Relaxed point defects in NaSi6N4 (Cc)

Each is one defect in a periodic cell, named by the atoms that it adds and removes. Nearby atoms may have rearranged, and its site needn't be the most stable one. Unless it was free, the lattice is the bulk crystal's, which may come from another functional.

One N vacancy (N63Na16Si96), relaxed in r2SCAN:
175
Lattice="-9.8378 0 0.0007 14.718 0 10.7767 -7.359 22.5597 -5.3884" pbc="T T T"
N -14.225 22.342 -4.704
N -9.303 22.255 -4.692
Si -15.924 21.811 -4.529
Si -10.999 21.798 -4.534
N -11.217 20.191 -4.126
N -6.256 20.194 -4.14
Si -13.448 17.087 -3.581
Si -8.532 17.093 -3.584
Na -13.592 20.204 -3.613
Na -8.658 20.193 -3.603
N -11.742 17.467 -3.362
N -6.825 17.478 -3.361
Si -9.912 13.644 -2.657
Si -4.994 13.638 -2.656
N -9.288 17.542 -2.063
N -4.369 17.546 -2.064
Si -8.243 12.276 -1.763
Si -3.322 12.27 -1.763
Si -10.972 17.09 -1.816
Si -6.053 17.092 -1.817
Na -11.124 20.203 -1.769
Na -6.215 20.204 -1.775
Si -11.59 7.619 -1.747
Si -6.681 7.614 -1.736
N -8.741 20.202 -1.257
N -3.83 20.213 -1.261
Si -10.996 5.482 -0.9
Si -6.075 5.463 -0.908
Si -9.14 10.274 -0.871
Si -4.218 10.267 -0.869
Si -10.727 14.931 -0.876
Si -5.806 14.931 -0.88
Si -8.535 18.579 -0.862
Si -3.618 18.586 -0.865
Si -8.552 21.803 -0.828
Si -3.627 21.809 -0.823
N -9.288 5.095 -0.678
N -4.37 5.1 -0.679
N -6.837 18.166 -0.681
N -1.92 18.171 -0.685
N -6.852 22.27 -0.654
N -1.932 22.271 -0.66
Si -7.464 8.924 0.036
Si -2.548 8.909 0.039
Si -7.48 13.588 0.033
Si -2.561 13.583 0.033
N -6.843 4.907 0.607
N -1.916 5.011 0.619
N -4.372 18.192 0.661
N 0.545 18.189 0.661
N -4.399 22.249 0.693
N 0.52 22.242 0.693
Na -3.649 2.339 0.894
Na 1.094 2.34 0.909
Si -8.52 5.454 0.865
Si -3.597 5.469 0.861
Si -5.793 10.285 0.932
Si -0.876 10.277 0.929
Si -4.225 14.946 0.948
Si -6.085 18.553 0.852
Si -1.167 18.552 0.851
Si -6.099 21.788 0.864
Si -1.179 21.788 0.862
Si 0.692 14.946 0.951
N -6.312 20.175 1.257
N -1.393 20.175 1.254
N -1.356 2.359 1.438
Si -6.068 3.964 1.847
Si -1.165 3.983 1.825
Si -3.362 7.619 1.821
Si 1.575 7.615 1.799
Si -6.685 12.288 1.826
Si -1.769 12.281 1.827
Si -3.631 17.089 1.804
Si 1.288 17.09 1.806
Na -3.768 20.188 1.797
Na 1.148 20.186 1.806
Si -6.091 0.784 1.892
Si -1.184 0.753 1.869
N -4.401 0.344 2.027
N 0.515 0.301 2.044
N -4.379 4.342 1.985
N 0.536 4.388 2.004
N -6.842 17.462 2.028
N -1.923 17.462 2.027
Si -5.031 8.968 2.726
Si -0.103 8.959 2.717
Si -5.015 13.647 2.733
Si -0.096 13.641 2.733
N 3.005 4.331 3.347
N -1.922 4.376 3.347
N -4.387 17.549 3.325
N 0.532 17.561 3.325
N -1.951 0.323 3.392
N 2.974 0.354 3.395
Si -3.626 4.001 3.549
Si 1.274 4.006 3.543
Si -3.645 0.777 3.567
Si 1.257 0.77 3.563
Si -1.775 7.618 3.641
Si 3.139 7.607 3.637
Si -3.346 12.277 3.625
Si 1.575 12.274 3.624
Si -1.151 17.096 3.574
Si 3.766 17.096 3.574
Na -1.316 20.219 3.618
Na 3.611 20.22 3.614
N 1.06 2.389 3.939
N -3.873 2.39 3.955
N -3.844 20.209 4.147
N 1.064 20.222 4.175
Na -1.313 2.373 4.484
Na 3.6 2.369 4.549
Si -1.178 5.484 4.489
Si 3.746 5.472 4.492
Si 0.684 10.266 4.512
Si 5.602 10.272 4.517
Si -0.905 14.934 4.512
Si 4.011 14.936 4.513
Si -3.637 18.584 4.528
Si 1.283 18.588 4.534
Si 1.271 21.831 4.552
Si 6.183 21.813 4.56
N 0.533 5.106 4.708
N 5.452 5.103 4.702
N -1.937 18.175 4.708
N 2.983 18.183 4.705
N -1.957 22.286 4.736
N 2.965 22.285 4.735
Si 2.357 8.911 5.425
Si 7.276 8.917 5.425
Si 2.34 13.586 5.42
Si 7.259 13.588 5.42
N 2.985 5.006 6.002
N 7.904 5.018 6.004
N 0.527 18.186 6.053
N 5.442 18.196 6.053
Si -1.18 18.561 6.239
Si 3.731 18.564 6.243
Na 1.137 2.342 6.306
Na 6.066 2.341 6.314
Si 1.304 5.476 6.258
Si 6.222 5.477 6.256
Si -0.888 10.28 6.319
Si 4.026 10.283 6.316
Si 0.675 14.943 6.34
Si 5.595 14.948 6.338
N 8.447 2.358 6.82
N 3.522 2.357 6.853
Si 8.638 0.753 7.244
Si 3.736 3.981 7.217
Si 8.658 3.98 7.202
Si 1.547 7.626 7.204
Si 6.462 7.628 7.203
Si 3.134 12.286 7.212
Si 8.052 12.283 7.212
Si 3.716 0.749 7.259
N 0.498 0.296 7.426
N 5.416 0.295 7.427
N 0.519 4.392 7.386
N 5.437 4.392 7.386
Si 4.791 8.974 8.112
Si 9.708 8.964 8.116
N 2.977 4.381 8.736
N 7.902 4.374 8.724
N 2.947 0.321 8.78
N 7.872 0.327 8.77
Si 6.171 0.772 8.939
Si 11.087 0.776 8.938
Si 6.19 4.01 8.919
Si 11.105 4.01 8.92
N 5.984 2.391 9.347
N 10.864 2.393 9.345
Na 13.435 2.374 9.848
Na 8.498 2.375 9.864
